Relaxed structures from a DFT study of these cases:
- Si on Al's site in CuAl (C2/m)
- Si on Cu's site in CuAl (C2/m)

They can include metastable forms and reference structures, such as a clean host or a free molecule. Learned potentials proposed many of the starting structures, and made any amorphous part.

A periodic cell (Al119Cu120Si), relaxed in r2SCAN:
240
Lattice="-8.0556 -12.1939 -5.623 -8.0556 12.1939 -5.623 15.8991 0 -5.6252" pbc="T T T"
Cu -2.426 0 -15.615
Al -0.165 0 -14.288
Al -2.177 -2.027 -14.07
Al -8.164 0 -14.056
Al -2.177 2.027 -14.07
Al 1.796 -2.03 -13.846
Al -4.19 0 -13.843
Al 1.796 2.03 -13.846
Cu 5.698 -8.134 -12.604
Cu -0.294 -6.094 -12.598
Cu 5.699 -4.066 -12.598
Cu -0.296 -2.03 -12.604
Cu -6.28 0 -12.595
Cu 5.698 0 -12.597
Cu -0.296 2.03 -12.604
Cu 5.699 4.066 -12.598
Cu -0.294 6.094 -12.598
Cu 5.698 8.134 -12.604
Cu 4.051 -6.102 -12.531
Cu -1.942 -4.061 -12.536
Cu -7.927 -2.031 -12.529
Cu 4.051 -2.034 -12.533
Cu -1.938 0 -12.533
Cu -7.927 2.031 -12.529
Cu 4.051 2.034 -12.533
Cu -1.942 4.061 -12.536
Cu 4.051 6.102 -12.531
Al 6.384 -10.165 -11.287
Al 0.398 -8.127 -11.27
Al 6.393 -6.097 -11.272
Al 0.4 -4.063 -11.276
Al -5.586 -2.031 -11.27
Cu 1.854 -2.032 -11.251
Al 6.396 -2.031 -11.272
Al -11.576 0 -11.269
Al 0.403 0 -11.277
Al -5.586 2.031 -11.27
Cu 1.854 2.032 -11.251
Al 6.396 2.031 -11.272
Al 0.4 4.062 -11.276
Al 6.393 6.097 -11.272
Al 0.398 8.127 -11.27
Al 6.384 10.165 -11.287
Al 3.306 -8.132 -11.225
Al -2.681 -6.094 -11.223
Cu 1.853 -6.096 -11.249
Cu -4.134 -4.063 -11.247
Al 3.306 -4.065 -11.224
Cu -10.122 -2.032 -11.243
Al -2.682 -2.031 -11.225
Al -8.671 0 -11.217
Cu -4.134 0 -11.247
Al 3.308 0 -11.225
Cu 7.854 0 -11.238
Cu -10.122 2.032 -11.243
Al -2.682 2.031 -11.225
Cu -4.134 4.063 -11.247
Al 3.306 4.065 -11.224
Al -2.681 6.094 -11.223
Cu 1.853 6.096 -11.249
Al 3.306 8.132 -11.225
Cu 5.645 -8.132 -9.969
Cu -0.342 -6.096 -9.962
Cu -6.326 -4.061 -9.959
Cu 5.647 -4.065 -9.966
Cu -12.319 -2.034 -9.961
Cu -0.341 -2.031 -9.965
Cu -6.329 0 -9.961
Cu 5.65 0 -9.964
Cu -12.319 2.034 -9.961
Cu -0.341 2.031 -9.965
Cu -6.326 4.061 -9.959
Cu 5.647 4.065 -9.966
Cu -0.342 6.096 -9.962
Cu 5.645 8.132 -9.969
Cu 3.996 -10.169 -9.912
Cu -1.99 -8.128 -9.895
Cu 4 -6.098 -9.899
Cu -1.989 -4.063 -9.896
Cu -7.972 -2.03 -9.89
Cu 4.002 -2.032 -9.9
Cu -13.966 0 -9.897
Cu -1.988 0 -9.899
Cu -7.972 2.03 -9.89
Cu 4.002 2.032 -9.9
Cu -1.989 4.063 -9.896
Cu 4 6.098 -9.899
Cu -1.99 8.128 -9.895
Cu 3.996 10.169 -9.912
Al 1.911 -10.162 -8.651
Al 7.897 -8.13 -8.655
Al -10.064 -6.099 -8.65
Al 1.911 -6.099 -8.653
Al 7.895 -4.069 -8.651
Al 1.912 -2.033 -8.655
Al -4.078 0 -8.651
Al 1.912 2.033 -8.655
Al 7.895 4.069 -8.651
Al -10.064 6.099 -8.65
Al 1.911 6.099 -8.653
Al 7.897 8.13 -8.655
Al 1.911 10.162 -8.651
Al -4.079 -8.128 -8.649
Al -4.077 -4.064 -8.647
Al -10.064 -2.03 -8.648
Al 7.887 0 -8.647
Al -10.064 2.03 -8.648
Al -4.077 4.064 -8.647
Al -4.079 8.128 -8.649
Al -0.108 -8.13 -8.434
Al -6.093 -6.096 -8.433
Al 5.881 -6.098 -8.438
Al -12.083 -4.067 -8.434
Al -0.104 -4.064 -8.438
Al -6.09 -2.027 -8.425
Al 5.88 -2.034 -8.435
Al -12.083 0 -8.434
Al -0.104 0 -8.438
Al -6.09 2.027 -8.425
Al 5.88 2.034 -8.435
Al -12.083 4.067 -8.434
Al -0.104 4.064 -8.438
Al -6.093 6.096 -8.433
Al 5.881 6.098 -8.438
Al -0.108 8.13 -8.434
Al -2.125 -10.161 -8.216
Al -8.107 -8.125 -8.22
Al 3.865 -8.13 -8.224
Al -2.123 -6.095 -8.219
Al 9.852 -6.095 -8.221
Al -8.109 -4.064 -8.216
Al 3.866 -4.066 -8.222
Al -2.123 -2.032 -8.22
Al 9.853 -2.022 -8.206
Al -8.103 0 -8.206
Al 3.865 0 -8.223
Al -2.123 2.032 -8.22
Al 9.853 2.022 -8.206
Al -8.109 4.064 -8.216
Al 3.866 4.066 -8.222
Al -2.123 6.095 -8.219
Al 9.852 6.095 -8.221
Al -8.107 8.125 -8.22
Al 3.865 8.13 -8.224
Al -2.125 10.161 -8.216
Cu -4.214 -10.162 -6.971
Cu 1.777 -8.131 -6.975
Cu -4.212 -6.096 -6.972
Cu 1.778 -4.066 -6.976
Cu -4.208 -2.025 -6.96
Cu 7.762 -2.032 -6.973
Cu 1.778 0 -6.978
Cu 13.732 0 -7.028
Cu -4.208 2.025 -6.96
Cu 7.762 2.032 -6.973
Cu 1.778 4.066 -6.976
Cu -4.212 6.096 -6.972
Cu 1.777 8.131 -6.975
Cu -4.214 10.162 -6.971
Cu -5.859 -8.129 -6.905
Cu 0.129 -6.098 -6.909
Cu -5.857 -4.062 -6.902
Cu 6.117 -4.066 -6.907
Cu 0.132 -2.033 -6.911
Cu 12.093 -2.019 -6.929
Cu -5.842 0 -6.879
Cu 6.111 0 -6.904
Cu 0.132 2.033 -6.911
Cu 12.093 2.019 -6.929
Cu -5.857 4.062 -6.902
Cu 6.117 4.066 -6.907
Cu 0.129 6.098 -6.909
Cu -5.859 8.129 -6.905
Al 2.471 -2.034 -5.652
Al 2.471 2.034 -5.652
Al -6.608 -10.163 -5.6
Cu -8.059 -8.133 -5.627
Al -3.518 -8.129 -5.647
Al -0.612 -8.131 -5.595
Al -6.605 -6.097 -5.599
Cu -2.065 -6.098 -5.623
Al 2.469 -6.1 -5.649
Cu -8.052 -4.061 -5.619
Al -3.518 -4.062 -5.647
Al -0.61 -4.067 -5.601
Cu 3.922 -4.067 -5.624
Al -6.596 -2.029 -5.584
Cu -2.058 -2.037 -5.627
Al 5.372 -2.034 -5.596
Cu 9.902 -2.037 -5.621
Al -3.482 0 -5.628
Al -0.606 0 -5.6
Cu 3.922 0 -5.624
Al 8.449 0 -5.648
Al 11.325 0 -5.62
Al -6.596 2.029 -5.584
Cu -2.058 2.037 -5.627
Al 5.372 2.034 -5.596
Cu 9.902 2.037 -5.621
Cu -8.052 4.061 -5.619
Al -3.518 4.062 -5.647
Al -0.61 4.067 -5.601
Cu 3.922 4.067 -5.624
Al -6.605 6.097 -5.599
Cu -2.065 6.098 -5.623
Al 2.469 6.1 -5.649
Cu -8.059 8.133 -5.627
Al -3.518 8.129 -5.647
Al -0.612 8.131 -5.595
Al -6.608 10.163 -5.6
Cu -5.911 -8.128 -4.274
Cu -4.263 -6.092 -4.34
Cu 0.082 -6.1 -4.273
Cu -5.91 -4.06 -4.267
Cu 1.727 -4.066 -4.341
Cu -4.25 -2.019 -4.319
Cu 0.082 -2.032 -4.275
Cu 7.711 -2.033 -4.337
Cu 1.732 0 -4.344
Cu 6.066 0 -4.27
Cu -4.25 2.019 -4.319
Cu 0.082 2.032 -4.275
Cu 7.711 2.033 -4.337
Cu -5.91 4.06 -4.267
Cu 1.727 4.066 -4.341
Cu -4.263 6.092 -4.34
Cu 0.082 6.1 -4.273
Cu -5.911 8.128 -4.274
Cu -5.889 0 -4.22
Al -2.01 -2.022 -3.042
Al 3.978 0 -3.025
Al -2.01 2.022 -3.042
Al -4.028 -4.065 -2.811
Al 1.963 -2.034 -2.813
Si -4.028 0 -2.811
Al 1.963 2.034 -2.813
Al -4.028 4.065 -2.811
Al -0.043 0 -2.601
Cu 2.193 0 -1.284
Cu -0.01 0 -0.01

A periodic cell (Al119Cu120Si), relaxed in r2SCAN:
240
Lattice="-8.0556 -12.1939 -5.623 -8.0556 12.1939 -5.623 15.8991 0 -5.6252" pbc="T T T"
Cu -2.41 -0.001 -15.59
Al -0.158 -0.005 -14.277
Al -2.174 2.032 -14.059
Al 3.813 4.064 -14.059
Al -2.182 -2.032 -14.047
Al 1.799 -2.032 -13.843
Al -4.19 0.001 -13.843
Al 1.797 2.03 -13.845
Cu 5.698 -8.132 -12.599
Cu -0.292 -6.096 -12.598
Cu 5.697 -4.065 -12.598
Cu -0.291 -2.032 -12.598
Cu -6.279 -0.001 -12.598
Cu 5.697 0 -12.598
Cu -0.292 2.031 -12.598
Cu 5.698 4.068 -12.599
Cu -0.291 6.098 -12.598
Cu 5.703 8.155 -12.612
Cu 4.05 -6.098 -12.532
Cu -1.939 -4.065 -12.529
Cu -7.928 -2.032 -12.531
Cu 4.052 -2.032 -12.532
Cu -1.939 0.001 -12.529
Cu -7.926 2.031 -12.532
Cu 4.05 2.033 -12.532
Cu -1.939 4.066 -12.531
Cu 4.053 6.102 -12.534
Al 6.388 -10.165 -11.276
Al 0.403 -8.129 -11.274
Al 6.392 -6.097 -11.273
Al 0.403 -4.064 -11.272
Al -5.588 -2.032 -11.271
Al 6.393 -2.032 -11.273
Al -11.573 -0.001 -11.271
Al 0.403 -0.001 -11.272
Al -5.587 2.032 -11.273
Al 6.392 2.032 -11.273
Al 0.403 4.064 -11.274
Cu 1.856 6.097 -11.25
Al 6.388 6.101 -11.276
Al 0.404 8.13 -11.272
Al 3.308 -8.129 -11.223
Al -2.682 -6.098 -11.222
Cu 1.855 -6.096 -11.248
Cu -4.134 -4.064 -11.244
Al 3.308 -4.064 -11.223
Cu -10.123 -2.032 -11.247
Al -2.682 -2.032 -11.217
Cu 1.856 -2.032 -11.248
Al -8.668 -0.001 -11.221
Cu -4.134 0 -11.244
Al 3.308 0 -11.223
Cu -10.122 2.032 -11.247
Al -2.682 2.033 -11.222
Cu 1.855 2.031 -11.248
Cu -4.135 4.065 -11.249
Al 3.308 4.065 -11.223
Al -2.685 6.099 -11.223
Al 3.307 8.13 -11.225
Al 6.414 10.162 -11.237
Cu 5.648 -8.129 -9.963
Cu -0.341 -6.096 -9.962
Cu -6.327 -4.064 -9.959
Cu 5.65 -4.064 -9.963
Cu -12.318 -2.032 -9.961
Cu -0.343 -2.032 -9.964
Cu -6.327 -0.001 -9.959
Cu 5.65 -0.001 -9.963
Cu -12.319 2.031 -9.962
Cu -0.341 2.032 -9.962
Cu -6.329 4.065 -9.965
Cu 5.648 4.064 -9.963
Cu -0.342 6.099 -9.965
Cu 5.646 8.13 -9.967
Cu 4.002 -10.163 -9.9
Cu -1.988 -8.131 -9.898
Cu 4.001 -6.096 -9.897
Cu -1.988 -4.065 -9.895
Cu -7.976 -2.032 -9.896
Cu 4 -2.032 -9.896
Cu -13.966 -0.001 -9.896
Cu -1.988 0 -9.895
Cu -7.977 2.033 -9.897
Cu 4.001 2.031 -9.897
Cu -1.988 4.067 -9.898
Cu 4.002 6.098 -9.9
Cu -1.993 8.13 -9.896
Cu 4.004 10.162 -9.902
Al 1.911 -10.162 -8.653
Al -4.078 -8.132 -8.652
Al 7.898 -8.131 -8.652
Al -10.066 -6.098 -8.65
Al 1.912 -6.095 -8.652
Al 7.904 -4.065 -8.653
Al -10.066 -2.032 -8.65
Al 7.904 0 -8.653
Al -10.066 2.033 -8.65
Al 1.912 2.03 -8.652
Al -4.078 4.067 -8.652
Al 7.898 4.066 -8.652
Al -10.066 6.085 -8.652
Al 1.911 6.098 -8.653
Al -4.084 8.133 -8.652
Al 7.897 8.134 -8.654
Al 1.911 10.162 -8.654
Al -4.076 -4.064 -8.648
Al 1.908 -2.032 -8.649
Al -4.076 -0.001 -8.648
Al -0.106 -8.131 -8.437
Al -6.095 -6.098 -8.436
Al 5.882 -6.096 -8.436
Al -12.083 -4.065 -8.435
Al -0.104 -4.061 -8.436
Al -6.094 -2.032 -8.432
Al 5.884 -2.032 -8.437
Al -12.083 0 -8.435
Al -0.104 -0.004 -8.436
Al -6.095 2.034 -8.436
Al 5.882 2.031 -8.436
Al -0.106 4.066 -8.437
Al 11.869 4.065 -8.436
Al -6.092 6.094 -8.437
Al 5.882 6.098 -8.436
Al -0.107 8.131 -8.436
Al -2.123 -10.163 -8.22
Al -8.11 -8.13 -8.219
Al 3.866 -8.13 -8.222
Al -2.123 -6.098 -8.221
Al 9.853 -6.103 -8.223
Al -8.113 -4.065 -8.22
Al 3.866 -4.063 -8.219
Al -2.118 -2.032 -8.206
Al 9.855 -2.032 -8.224
Al -8.113 0 -8.22
Al 3.866 -0.002 -8.219
Al -2.123 2.033 -8.221
Al 9.853 2.038 -8.223
Al -8.11 4.065 -8.219
Al 3.866 4.065 -8.222
Al -2.123 6.099 -8.22
Al 9.852 6.1 -8.222
Al -8.117 8.123 -8.212
Al 3.866 8.128 -8.22
Al -2.124 10.162 -8.219
Cu -4.213 -10.163 -6.974
Cu 1.776 -8.129 -6.976
Cu -4.214 -6.103 -6.977
Cu 1.775 -4.062 -6.973
Cu -4.211 -2.032 -6.96
Cu 7.768 -2.032 -6.975
Cu 1.775 -0.002 -6.973
Cu 13.759 -0.025 -6.989
Cu -4.214 2.039 -6.977
Cu 7.765 2.032 -6.975
Cu 1.776 4.064 -6.976
Cu -4.213 6.099 -6.974
Cu 1.776 8.13 -6.975
Cu -4.215 10.162 -6.974
Cu -5.86 -8.129 -6.906
Cu 0.129 -6.1 -6.911
Cu -5.863 -4.066 -6.912
Cu 6.12 -4.064 -6.909
Cu 0.125 -2.032 -6.887
Cu 12.115 -2.032 -6.919
Cu -5.863 0.001 -6.912
Cu 6.12 -0.001 -6.909
Cu 0.129 2.036 -6.911
Cu 12.109 2.027 -6.911
Cu -5.86 4.064 -6.906
Cu 6.117 4.063 -6.908
Cu 0.129 6.098 -6.909
Cu -5.86 8.128 -6.907
Al -3.529 -4.074 -5.667
Al -3.529 0.009 -5.667
Al 2.468 6.097 -5.65
Al -6.605 -10.161 -5.6
Cu -8.057 -8.13 -5.623
Al -3.519 -8.132 -5.648
Al -0.614 -8.13 -5.6
Al -6.601 -6.096 -5.597
Cu -2.068 -6.099 -5.625
Al 2.465 -6.095 -5.647
Cu -8.052 -4.063 -5.623
Al -0.614 -4.071 -5.617
Cu 3.917 -4.063 -5.621
Al -6.593 -2.032 -5.595
Cu -2.074 -2.032 -5.577
Al 2.468 -2.032 -5.648
Al 5.373 -2.032 -5.601
Cu 9.913 -2.032 -5.626
Cu -8.052 -0.001 -5.623
Al -0.614 0.006 -5.617
Cu 3.917 -0.001 -5.621
Al 8.46 -0.001 -5.649
Al 11.362 -0.001 -5.602
Al -6.601 2.032 -5.597
Cu -2.068 2.035 -5.625
Al 2.465 2.03 -5.647
Al 5.371 2.03 -5.6
Cu 9.912 2.032 -5.627
Cu -8.057 4.065 -5.623
Al -3.519 4.067 -5.648
Al -0.614 4.065 -5.6
Cu 3.921 4.065 -5.626
Al -6.605 6.097 -5.6
Cu -2.066 6.098 -5.624
Cu -8.056 8.129 -5.628
Al -3.518 8.13 -5.648
Al -0.613 8.13 -5.598
Al -6.599 10.162 -5.602
Cu -5.911 -8.132 -4.273
Cu -4.263 -6.099 -4.341
Cu 0.078 -6.095 -4.272
Cu -5.9 -4.06 -4.273
Cu 1.704 -4.054 -4.337
Cu -4.221 -2.032 -4.303
Cu 7.713 -2.032 -4.341
Cu -5.9 -0.004 -4.273
Cu 1.704 -0.011 -4.337
Cu 6.063 -0.001 -4.273
Cu -4.263 2.035 -4.341
Cu 0.078 2.031 -4.272
Cu 7.714 2.031 -4.342
Cu -5.911 4.067 -4.273
Cu 1.726 4.065 -4.342
Cu -4.263 6.098 -4.339
Cu 0.079 6.096 -4.274
Cu -5.911 8.13 -4.273
Cu 0.01 -2.032 -4.213
Si -2.026 -2.032 -2.973
Al 3.972 -0.004 -3.029
Al -2.011 2.044 -3.029
Al -4.022 -4.074 -2.816
Al 1.96 -2.032 -2.815
Al -4.022 0.009 -2.816
Al 7.948 -0.001 -2.813
Al 1.963 2.035 -2.814
Al -0.062 0.007 -2.589
Cu 2.195 0.001 -1.284
Cu 0 0.001 -0.005

A periodic cell (Al119Cu120Si), relaxed in r2SCAN:
240
Lattice="-8.0556 -12.1939 -5.623 -8.0556 12.1939 -5.623 15.8991 0 -5.6252" pbc="T T T"
Cu -2.404 -0.028 -15.597
Al -0.145 0.014 -14.252
Al -2.165 -2.032 -14.062
Al -2.172 2.025 -14.062
Al 1.797 -2.032 -13.844
Al -4.187 -0.002 -13.842
Al 1.8 2.038 -13.841
Cu 5.697 -8.136 -12.599
Cu -0.292 -6.098 -12.597
Cu 5.697 -4.067 -12.598
Cu -0.291 -2.032 -12.596
Cu -6.279 -0.002 -12.599
Cu 5.697 0.003 -12.598
Cu -0.292 2.034 -12.597
Cu 5.697 4.072 -12.599
Cu -0.291 6.097 -12.599
Cu 5.714 8.177 -12.592
Cu 4.051 -6.099 -12.532
Cu -1.94 -4.061 -12.53
Cu -7.929 -2.032 -12.528
Cu 4.05 -2.032 -12.533
Cu -1.94 -0.003 -12.53
Cu -7.927 2.031 -12.531
Cu 4.051 2.035 -12.532
Cu -1.938 4.064 -12.532
Cu 4.056 6.108 -12.53
Al 6.394 -10.173 -11.275
Al 0.401 -8.129 -11.272
Al 6.393 -6.102 -11.273
Al 0.404 -4.065 -11.269
Al -5.587 -2.032 -11.271
Al 6.392 -2.032 -11.274
Al -11.578 -0.003 -11.272
Al 0.404 0.001 -11.269
Al -5.587 2.031 -11.271
Al 6.393 2.037 -11.273
Al 0.401 4.064 -11.272
Al 6.394 6.108 -11.275
Al 0.398 8.128 -11.273
Al 3.308 -8.132 -11.223
Al -2.682 -6.097 -11.223
Cu 1.855 -6.097 -11.246
Cu -4.134 -4.064 -11.247
Al 3.308 -4.066 -11.222
Cu -10.123 -2.032 -11.245
Al -2.683 -2.032 -11.212
Cu 1.856 -2.032 -11.248
Al -8.671 -0.001 -11.22
Cu -4.134 -0.001 -11.247
Al 3.308 0.001 -11.222
Cu -10.126 2.03 -11.246
Al -2.682 2.032 -11.223
Cu 1.855 2.032 -11.246
Cu -4.134 4.063 -11.248
Al 3.308 4.067 -11.223
Al -2.681 6.096 -11.224
Cu 1.852 6.091 -11.247
Al 3.278 8.125 -11.221
Cu 7.825 8.183 -11.243
Si 6.365 10.162 -11.231
Cu 7.825 12.14 -11.243
Cu 5.648 -8.138 -9.965
Cu -0.342 -6.098 -9.963
Cu -6.33 -4.065 -9.962
Cu 5.649 -4.067 -9.964
Cu -12.312 -2.032 -9.955
Cu -0.34 -2.032 -9.962
Cu -6.33 0 -9.962
Cu 5.649 0.002 -9.964
Cu -12.326 2.029 -9.965
Cu -0.342 2.034 -9.963
Cu -6.331 4.065 -9.964
Cu 5.648 4.073 -9.965
Cu -0.342 6.097 -9.961
Cu 5.652 8.157 -9.974
Cu 4.003 -10.17 -9.9
Cu -1.99 -8.131 -9.895
Cu 4.002 -6.101 -9.898
Cu -1.988 -4.066 -9.896
Cu -7.977 -2.032 -9.895
Cu 4.004 -2.032 -9.9
Cu -13.974 -0.005 -9.895
Cu -1.988 0.002 -9.896
Cu -7.977 2.031 -9.896
Cu 4.002 2.036 -9.898
Cu -1.99 4.066 -9.895
Cu 4.003 6.105 -9.9
Cu -1.988 8.129 -9.898
Cu 3.997 10.162 -9.894
Al 1.912 -10.164 -8.653
Al 7.899 -8.129 -8.652
Al -10.068 -6.099 -8.651
Al 1.912 -6.099 -8.652
Al -4.079 -4.066 -8.651
Al 7.901 -4.065 -8.653
Al 1.915 -2.032 -8.655
Al -4.079 0.001 -8.651
Al 7.901 0 -8.653
Al -10.068 2.035 -8.651
Al 1.912 2.035 -8.652
Al 7.899 4.064 -8.652
Al 1.912 6.1 -8.653
Al -4.079 8.132 -8.651
Al -4.08 -8.13 -8.649
Al -10.064 -2.032 -8.647
Al -4.08 4.065 -8.649
Al -10.063 6.099 -8.646
Al 7.911 8.115 -8.629
Al 1.908 10.162 -8.649
Al -0.107 -8.13 -8.435
Al -6.095 -6.097 -8.433
Al 5.884 -6.1 -8.438
Al -12.085 -4.066 -8.434
Al -0.105 -4.067 -8.437
Al -6.096 -2.032 -8.434
Al 5.885 -2.032 -8.438
Al -12.085 0.002 -8.434
Al -0.105 0.002 -8.437
Al -6.095 2.033 -8.433
Al 5.884 2.035 -8.438
Al -12.084 4.065 -8.433
Al -0.107 4.065 -8.435
Al -6.094 6.097 -8.438
Al 5.883 6.104 -8.439
Al -0.108 8.13 -8.434
Al -2.126 -10.163 -8.219
Al -8.111 -8.129 -8.219
Al 3.867 -8.132 -8.221
Al -2.124 -6.098 -8.219
Al 9.856 -6.093 -8.218
Al -8.112 -4.066 -8.218
Al 3.867 -4.066 -8.223
Al -2.125 -2.032 -8.224
Al 9.862 -2.032 -8.217
Al -8.112 0.001 -8.218
Al 3.867 0.002 -8.223
Al -2.124 2.034 -8.219
Al 9.856 2.029 -8.218
Al -8.111 4.064 -8.219
Al 3.867 4.067 -8.221
Al -2.126 6.098 -8.219
Al 9.855 6.091 -8.218
Al -8.106 8.12 -8.24
Al 3.869 8.131 -8.219
Al -2.122 10.162 -8.22
Cu -4.218 -10.166 -6.973
Cu 1.777 -8.133 -6.977
Cu -4.213 -6.097 -6.971
Cu 1.778 -4.066 -6.978
Cu -4.213 -2.032 -6.975
Cu 7.767 -2.032 -6.977
Cu 1.778 0.001 -6.978
Cu 13.77 -0.048 -6.969
Cu -4.213 2.033 -6.971
Cu 7.764 2.033 -6.976
Cu 1.777 4.068 -6.977
Cu -4.218 6.102 -6.973
Cu 1.777 8.132 -6.976
Cu -4.211 10.162 -6.978
Cu -5.86 -8.132 -6.905
Cu 0.129 -6.099 -6.908
Cu -5.859 -4.065 -6.905
Cu 6.118 -4.065 -6.911
Cu 0.132 -2.032 -6.917
Cu 12.131 -2.032 -6.881
Cu -5.859 0.001 -6.905
Cu 6.118 0 -6.911
Cu 0.129 2.034 -6.908
Cu 12.112 2.022 -6.907
Cu -5.86 4.068 -6.905
Cu 6.118 4.066 -6.909
Cu 0.128 6.099 -6.908
Cu -5.872 8.134 -6.909
Al 2.471 -6.099 -5.652
Al 2.475 -2.032 -5.656
Al 2.471 2.034 -5.652
Al -6.618 -10.173 -5.6
Cu -8.055 -8.138 -5.622
Al -3.522 -8.13 -5.646
Al -0.617 -8.131 -5.598
Al -6.601 -6.099 -5.595
Cu -2.067 -6.098 -5.622
Cu -8.054 -4.066 -5.622
Al -3.517 -4.065 -5.649
Al -0.613 -4.065 -5.605
Cu 3.924 -4.065 -5.627
Al -6.606 -2.032 -5.598
Cu -2.064 -2.032 -5.636
Al 5.376 -2.032 -5.602
Cu 9.909 -2.032 -5.624
Cu -8.054 0.002 -5.622
Al -3.517 0 -5.649
Al -0.613 0 -5.605
Cu 3.924 0.001 -5.627
Al 8.453 0.001 -5.65
Al 11.333 0.005 -5.598
Al -6.601 2.034 -5.595
Cu -2.067 2.033 -5.622
Al 5.375 2.033 -5.601
Cu 9.908 2.038 -5.624
Cu -8.055 4.073 -5.622
Al -3.522 4.065 -5.646
Al -0.617 4.067 -5.598
Cu 3.922 4.066 -5.625
Al -6.618 6.109 -5.6
Cu -2.071 6.099 -5.623
Al 2.469 6.098 -5.648
Al -3.522 8.132 -5.649
Al -0.616 8.13 -5.597
Al -6.575 10.162 -5.598
Cu -5.909 -8.131 -4.272
Cu -4.256 -6.092 -4.33
Cu 0.078 -6.098 -4.274
Cu -5.906 -4.063 -4.268
Cu 1.731 -4.064 -4.348
Cu -4.261 -2.032 -4.346
Cu 0.085 -2.032 -4.285
Cu 7.714 -2.032 -4.34
Cu -5.906 -0.002 -4.268
Cu 1.731 -0.001 -4.348
Cu 6.068 0 -4.275
Cu -4.256 2.028 -4.33
Cu 0.078 2.033 -4.274
Cu 7.714 2.033 -4.338
Cu -5.909 4.066 -4.272
Cu 1.725 4.065 -4.341
Cu -4.271 6.101 -4.342
Cu 0.078 6.098 -4.273
Cu -5.918 8.134 -4.272
Al -2.006 -2.032 -3.05
Al 3.977 -0.002 -3.028
Al -2.008 2.03 -3.023
Al -4.021 -4.056 -2.806
Al 1.959 -2.032 -2.815
Al -4.021 -0.008 -2.806
Al 7.948 -0.001 -2.811
Al 1.962 2.032 -2.815
Al -4.028 4.064 -2.81
Al -0.051 0.009 -2.617
Cu 2.184 -0.005 -1.286
